Relaxed structures: P63/mmc Mg(10-11) on Pnma TiB(001)

4 cells of Mg(10-11) on 4 of TiB(001), with [11-2-3] along [010]; the film is strained by +0.9% and −0.7% in the plane and +0.0% along its normal. The learned potential PET-MAD placed the film on the substrate, for up to three pairs of terminations. DFT then relaxed up to 6 Å on each side of the interface, with the rest of the substrate held and the rest of the film rigid, and the same atoms of each slab alone.

The interface (B48Mg40Ti48), relaxed in r2SCAN+rVV10:
136
Lattice="-6.0944 0 0 -3.0472 -12.2013 0 0 0 38.4" pbc="T T F"
Ti -6.862 -11.097 7.045
Ti -3.814 -11.097 7.045
Ti -6.862 -4.996 7.045
Ti -3.814 -4.996 7.045
Ti -6.859 -8.069 8.054
Ti -3.812 -8.069 8.054
Ti -3.812 -1.969 8.054
Ti -0.765 -1.969 8.054
B -5.337 -6.274 8.154
B -2.29 -6.274 8.154
B -5.337 -0.173 8.154
B -2.29 -0.173 8.154
B -6.859 -12.051 9.089
B -3.811 -12.051 9.089
B -6.859 -5.95 9.089
B -3.811 -5.95 9.089
Ti -8.381 -10.227 9.179
Ti -5.334 -10.227 9.179
Ti -5.334 -4.127 9.179
Ti -2.287 -4.127 9.179
Ti -5.334 -7.214 10.312
Ti -2.287 -7.214 10.312
Ti -5.334 -1.113 10.312
Ti -2.287 -1.113 10.312
B -6.858 -8.98 10.463
B -3.811 -8.98 10.463
B -3.811 -2.879 10.463
B -0.763 -2.879 10.463
B -8.382 -9.344 11.365
B -5.335 -9.344 11.365
B -5.335 -3.244 11.365
B -2.288 -3.244 11.365
Ti -6.857 -11.133 11.454
Ti -3.81 -11.133 11.454
Ti -6.857 -5.033 11.454
Ti -3.81 -5.033 11.454
Ti -6.856 -8.068 12.605
Ti -3.809 -8.068 12.605
Ti -3.809 -1.967 12.605
Ti -0.762 -1.967 12.605
B -5.333 -6.285 12.706
B -2.285 -6.285 12.706
B -5.333 -0.184 12.706
B -2.285 -0.184 12.706
B -6.856 -12.018 13.617
B -3.809 -12.018 13.617
B -6.856 -5.917 13.617
B -3.809 -5.917 13.617
Ti -8.38 -10.234 13.718
Ti -5.333 -10.234 13.718
Ti -5.333 -4.133 13.718
Ti -2.285 -4.133 13.718
Ti -5.332 -7.182 14.88
Ti -2.284 -7.183 14.881
Ti -5.334 -1.083 14.882
Ti -2.287 -1.083 14.881
B -6.855 -8.963 14.98
B -3.808 -8.963 14.979
B -3.811 -2.862 14.983
B -0.764 -2.863 14.984
B -8.378 -9.335 15.888
B -5.331 -9.335 15.887
B -5.336 -3.234 15.89
B -2.288 -3.234 15.89
Ti -6.857 -11.107 15.973
Ti -3.809 -11.107 15.973
Ti -6.857 -5.004 15.976
Ti -3.81 -5.003 15.976
Ti -6.849 -8.089 17.169
Ti -3.805 -8.09 17.168
B -5.331 -6.28 17.224
B -2.283 -6.28 17.223
Ti -3.817 -1.991 17.174
Ti -0.768 -1.992 17.177
B -5.337 -0.183 17.226
B -2.288 -0.183 17.223
B -6.859 -12.036 18.076
B -3.812 -12.034 18.078
B -6.854 -5.933 18.078
B -3.807 -5.933 18.075
Ti -8.368 -10.261 18.295
Ti -5.324 -10.263 18.297
Ti -5.342 -4.162 18.314
Ti -2.299 -4.161 18.311
Ti -5.311 -7.158 19.365
Ti -2.27 -7.159 19.362
Ti -5.349 -1.054 19.374
Ti -2.31 -1.056 19.367
B -6.829 -8.925 19.503
B -3.784 -8.927 19.503
B -3.839 -2.818 19.528
B -0.786 -2.815 19.528
B -8.345 -9.225 20.273
B -5.3 -9.236 20.286
B -5.365 -3.124 20.312
B -2.319 -3.119 20.29
Mg -6.841 -11.034 20.931
Mg -3.787 -11.031 20.883
Mg -6.886 -4.926 20.905
Mg -3.833 -4.934 20.936
Mg -6.732 -8.017 21.74
Mg -3.711 -8.021 21.75
Mg -3.893 -1.892 21.8
Mg -0.901 -1.832 21.765
Mg -5.721 -3.478 23.752
Mg -5.574 -0.081 23.826
Mg -5.046 -9.842 23.996
Mg -8.131 -9.263 23.994
Mg -7.216 -6.232 23.955
Mg -2.737 -3.754 24.034
Mg -4.164 -6.652 24.273
Mg -2.493 -0.707 24.269
Mg -6.984 -10.97 26.307
Mg -6.222 -7.919 26.307
Mg -5.461 -4.869 26.307
Mg -4.699 -1.819 26.307
Mg -3.925 -11.786 26.709
Mg -3.163 -8.736 26.709
Mg -2.401 -5.686 26.709
Mg -1.64 -2.635 26.709
Mg -5.33 -9.774 28.713
Mg -4.569 -6.724 28.713
Mg -3.807 -3.674 28.713
Mg -3.045 -0.623 28.713
Mg -8.375 -10.602 29.133
Mg -7.614 -7.551 29.133
Mg -6.852 -4.501 29.133
Mg -6.09 -1.451 29.133
Mg -4.448 -11.626 31.171
Mg -3.687 -8.575 31.171
Mg -2.925 -5.525 31.171
Mg -2.163 -2.474 31.171
Mg -6.705 -9.44 31.511
Mg -5.943 -6.39 31.511
Mg -5.181 -3.339 31.511
Mg -4.419 -0.289 31.511

The strained slab of P63/mmc Mg(10-11) alone (Mg40), relaxed in r2SCAN+rVV10:
40
Lattice="-6.0944 0 0 -3.0472 -12.2013 0 0 0 23.04" pbc="T T F"
Mg -3.42 -10.229 6.401
Mg -2.658 -7.178 6.401
Mg -1.896 -4.128 6.401
Mg -1.135 -1.078 6.401
Mg -6.43 -11.085 6.738
Mg -5.668 -8.035 6.738
Mg -4.906 -4.985 6.738
Mg -4.144 -1.935 6.738
Mg -8.608 -12.108 8.832
Mg -7.846 -9.058 8.832
Mg -7.084 -6.007 8.832
Mg -6.323 -2.957 8.832
Mg -4.799 -9.877 9.248
Mg -4.037 -6.826 9.248
Mg -3.276 -3.776 9.248
Mg -2.514 -0.726 9.248
Mg -6.989 -10.906 11.32
Mg -6.227 -7.856 11.32
Mg -5.465 -4.805 11.32
Mg -4.703 -1.755 11.32
Mg -3.929 -11.722 11.722
Mg -3.167 -8.672 11.722
Mg -2.406 -5.622 11.722
Mg -1.644 -2.571 11.722
Mg -5.335 -9.71 13.726
Mg -4.573 -6.66 13.726
Mg -3.811 -3.61 13.726
Mg -3.049 -0.559 13.726
Mg -8.38 -10.538 14.146
Mg -7.618 -7.488 14.146
Mg -6.856 -4.437 14.146
Mg -6.094 -1.387 14.146
Mg -4.453 -11.562 16.184
Mg -3.691 -8.511 16.184
Mg -2.929 -5.461 16.184
Mg -2.167 -2.411 16.184
Mg -6.709 -9.376 16.525
Mg -5.947 -6.326 16.525
Mg -5.185 -3.276 16.525
Mg -4.423 -0.225 16.525

The interface (B48Mg40Ti48), relaxed in r2SCAN+rVV10:
136
Lattice="-6.0944 0 0 -3.0472 -12.2013 0 0 0 38.4" pbc="T T F"
Ti -6.857 -11.051 7.129
Ti -3.81 -11.051 7.129
Ti -6.857 -4.95 7.129
Ti -3.81 -4.95 7.129
B -8.382 -9.492 7.261
B -5.335 -9.492 7.261
B -5.335 -3.392 7.261
B -2.287 -3.392 7.261
Ti -6.857 -8.087 8.119
Ti -3.809 -8.087 8.119
Ti -3.809 -1.987 8.119
Ti -0.762 -1.987 8.119
B -5.334 -6.287 8.375
B -2.287 -6.287 8.375
B -5.334 -0.186 8.375
B -2.287 -0.186 8.375
B -6.857 -12.051 9.229
B -3.81 -12.051 9.229
B -6.857 -5.951 9.229
B -3.81 -5.951 9.229
Ti -8.381 -10.255 9.394
Ti -5.334 -10.255 9.394
Ti -5.334 -4.155 9.394
Ti -2.287 -4.155 9.394
Ti -5.333 -7.211 10.5
Ti -2.286 -7.211 10.5
Ti -5.333 -1.11 10.5
Ti -2.286 -1.11 10.5
B -6.857 -8.981 10.63
B -3.81 -8.981 10.63
B -3.81 -2.881 10.63
B -0.763 -2.881 10.63
B -8.381 -9.336 11.536
B -5.334 -9.336 11.536
B -5.334 -3.236 11.536
B -2.287 -3.236 11.536
Ti -6.857 -11.133 11.639
Ti -3.81 -11.133 11.639
Ti -6.857 -5.032 11.639
Ti -3.81 -5.032 11.639
Ti -6.856 -8.068 12.784
Ti -3.809 -8.068 12.784
Ti -3.809 -1.967 12.784
Ti -0.762 -1.967 12.784
B -5.333 -6.285 12.886
B -2.285 -6.285 12.886
B -5.333 -0.184 12.886
B -2.285 -0.184 12.886
B -6.856 -12.018 13.796
B -3.809 -12.018 13.796
B -6.856 -5.917 13.796
B -3.809 -5.917 13.796
Ti -8.38 -10.234 13.898
Ti -5.333 -10.234 13.898
Ti -5.333 -4.133 13.898
Ti -2.285 -4.133 13.898
Ti -5.332 -7.184 15.06
Ti -2.287 -7.183 15.061
B -3.809 -2.862 15.141
B -0.761 -2.866 15.131
Ti -5.33 -1.068 15.063
Ti -2.286 -1.068 15.064
B -6.857 -8.975 15.16
B -3.809 -8.975 15.16
B -8.381 -9.336 16.074
B -5.332 -9.336 16.074
B -5.332 -3.227 16.056
B -2.285 -3.226 16.053
Ti -6.856 -11.097 16.207
Ti -3.808 -11.097 16.206
Ti -6.86 -4.989 16.153
Ti -3.808 -4.989 16.158
Ti -6.859 -8.092 17.326
Ti -3.812 -8.085 17.331
Ti -3.807 -1.979 17.316
Ti -0.76 -1.954 17.276
B -5.335 -6.275 17.375
B -2.291 -6.275 17.384
B -5.327 -0.166 17.451
B -2.284 -0.168 17.453
B -6.861 -5.948 18.224
B -3.814 -5.94 18.248
B -6.851 -12.052 18.324
B -3.805 -12.045 18.316
Ti -5.345 -4.143 18.538
Ti -8.386 -10.228 18.623
Ti -5.328 -10.222 18.613
Ti -2.276 -4.145 18.55
B -0.759 -2.744 19.318
Ti -2.293 -7.152 19.496
Ti -5.347 -7.142 19.479
B -3.807 -2.826 19.491
Ti -5.321 -1.201 19.518
Ti -2.272 -1.196 19.531
B -6.861 -8.839 19.575
B -3.815 -8.832 19.593
Mg -6.834 -11.383 20.988
Mg -3.871 -4.959 21.022
Mg -3.772 -11.422 21.076
Mg -5.343 -8.875 21.565
Mg -2.265 -8.91 21.619
Mg -6.939 -5.736 21.657
Mg -0.683 -2.699 21.652
Mg -3.774 -2.15 21.794
Mg -3.462 -6.809 23.555
Mg -2.016 -0.628 23.705
Mg -2.474 -3.838 23.837
Mg -4.111 -9.873 23.964
Mg -5.507 -4.396 24.028
Mg -7.184 -10.519 24.087
Mg -6.468 -7.525 24.195
Mg -5.092 -1.282 24.2
Mg -3.274 -11.603 26.213
Mg -2.512 -8.553 26.213
Mg -1.75 -5.503 26.213
Mg -0.988 -2.452 26.213
Mg -5.547 -9.37 26.615
Mg -4.785 -6.319 26.615
Mg -4.023 -3.269 26.615
Mg -3.261 -0.219 26.615
Mg -7.714 -10.408 28.619
Mg -6.952 -7.358 28.619
Mg -6.19 -4.307 28.619
Mg -5.428 -1.257 28.619
Mg -4.665 -11.235 29.039
Mg -3.903 -8.185 29.039
Mg -3.141 -5.135 29.039
Mg -2.379 -2.084 29.039
Mg -6.07 -9.209 31.077
Mg -5.308 -6.159 31.077
Mg -4.547 -3.108 31.077
Mg -3.785 -0.058 31.077
Mg -2.994 -10.074 31.417
Mg -2.232 -7.023 31.417
Mg -1.47 -3.973 31.417
Mg -0.708 -0.923 31.417

The interface (B48Mg40Ti48), relaxed in r2SCAN+rVV10:
136
Lattice="-6.0944 0 0 -3.0472 -12.2013 0 0 0 38.4" pbc="T T F"
Ti -6.859 -7.931 7.067
Ti -3.812 -7.931 7.067
Ti -3.812 -1.83 7.067
Ti -0.764 -1.83 7.067
B -5.334 -6.366 7.345
B -2.286 -6.366 7.345
B -5.334 -0.266 7.345
B -2.286 -0.266 7.345
B -6.857 -11.999 8.019
B -3.81 -11.999 8.019
B -6.857 -5.898 8.019
B -3.81 -5.898 8.019
Ti -8.38 -10.251 8.177
Ti -5.333 -10.251 8.177
Ti -5.333 -4.15 8.177
Ti -2.286 -4.15 8.177
B -6.858 -8.979 9.439
B -3.81 -8.979 9.439
Ti -5.335 -7.207 9.394
Ti -2.288 -7.207 9.394
B -3.81 -2.878 9.439
B -0.763 -2.878 9.439
Ti -5.335 -1.107 9.394
Ti -2.288 -1.107 9.394
B -8.381 -9.345 10.347
B -5.334 -9.345 10.347
B -5.334 -3.244 10.347
B -2.287 -3.244 10.347
Ti -6.857 -11.123 10.459
Ti -3.809 -11.123 10.459
Ti -6.857 -5.022 10.459
Ti -3.809 -5.022 10.459
Ti -6.856 -8.068 11.624
Ti -3.808 -8.068 11.624
Ti -3.809 -1.967 11.624
Ti -0.761 -1.967 11.624
B -5.332 -6.283 11.73
B -2.285 -6.283 11.73
B -5.332 -0.182 11.73
B -2.285 -0.182 11.73
B -6.856 -12.018 12.63
B -3.809 -12.018 12.63
B -6.856 -5.917 12.63
B -3.809 -5.917 12.63
Ti -8.38 -10.234 12.731
Ti -5.333 -10.234 12.731
Ti -5.333 -4.133 12.731
Ti -2.285 -4.133 12.731
Ti -5.333 -7.184 13.895
Ti -2.285 -7.184 13.895
Ti -5.333 -1.083 13.895
Ti -2.285 -1.083 13.895
B -6.856 -8.967 13.996
B -3.809 -8.967 13.996
B -3.809 -2.867 13.996
B -0.762 -2.867 13.996
B -8.381 -9.327 14.902
B -5.333 -9.326 14.902
B -5.333 -3.235 14.9
B -2.285 -3.233 14.899
Ti -6.855 -11.109 15
Ti -3.813 -11.109 14.999
Ti -6.853 -5.018 15.015
Ti -3.81 -5.019 15.016
Ti -6.856 -8.055 16.186
Ti -3.811 -8.054 16.186
Ti -3.805 -1.951 16.163
Ti -0.765 -1.951 16.162
B -5.332 -6.285 16.319
B -2.284 -6.291 16.317
B -5.334 -0.175 16.254
B -2.288 -0.181 16.287
B -6.855 -12.008 17.179
B -3.818 -12.007 17.176
Ti -8.386 -10.236 17.239
Ti -5.337 -10.233 17.248
B -6.854 -5.918 17.223
B -3.807 -5.919 17.223
Ti -5.326 -4.127 17.249
Ti -2.284 -4.14 17.227
Ti -5.332 -1.065 18.377
B -3.817 -8.973 18.55
Ti -5.335 -7.17 18.514
Ti -2.288 -7.16 18.521
B -3.801 -2.837 18.504
B -0.753 -2.835 18.498
Ti -2.278 -1.054 18.506
B -6.863 -8.969 18.558
B -8.388 -9.379 19.322
B -5.347 -9.385 19.34
B -5.322 -3.18 19.324
B -2.274 -3.24 19.253
Ti -6.927 -11.103 19.485
Ti -3.823 -11.107 19.478
Ti -6.841 -4.882 19.518
Ti -3.779 -4.888 19.528
Mg -3.763 -8.735 21.037
Mg -6.849 -8.761 21.139
Mg -5.62 -0.883 21.204
Mg -5.199 -6.389 21.588
Mg -2.304 -3.039 21.619
Mg -2.11 -6.162 21.727
Mg -5.353 -3.612 21.73
Mg -2.538 -0.035 21.727
Mg -8.195 -10.948 23.352
Mg -4.22 -1.847 23.826
Mg -3.075 -8.04 23.888
Mg -3.793 -4.977 23.925
Mg -5.154 -10.361 24.096
Mg -1.15 -1.262 24.097
Mg -6.137 -7.436 24.167
Mg -6.826 -4.37 24.181
Mg -7.384 -9.344 26.216
Mg -2.052 -6.293 26.216
Mg -2.813 -3.243 26.216
Mg -3.575 -0.193 26.216
Mg -3.563 -11.577 26.618
Mg -4.325 -8.527 26.618
Mg -5.087 -5.477 26.618
Mg -5.849 -2.426 26.618
Mg -5.73 -10.539 28.622
Mg -6.492 -7.489 28.622
Mg -1.159 -4.438 28.622
Mg -1.921 -1.388 28.622
Mg -2.681 -9.711 29.042
Mg -3.443 -6.661 29.042
Mg -4.205 -3.611 29.042
Mg -4.966 -0.561 29.042
Mg -4.087 -11.738 31.08
Mg -4.848 -8.688 31.08
Mg -5.61 -5.637 31.08
Mg -6.372 -2.587 31.08
Mg -7.105 -10.873 31.421
Mg -7.866 -7.823 31.421
Mg -2.534 -4.772 31.421
Mg -3.296 -1.722 31.421
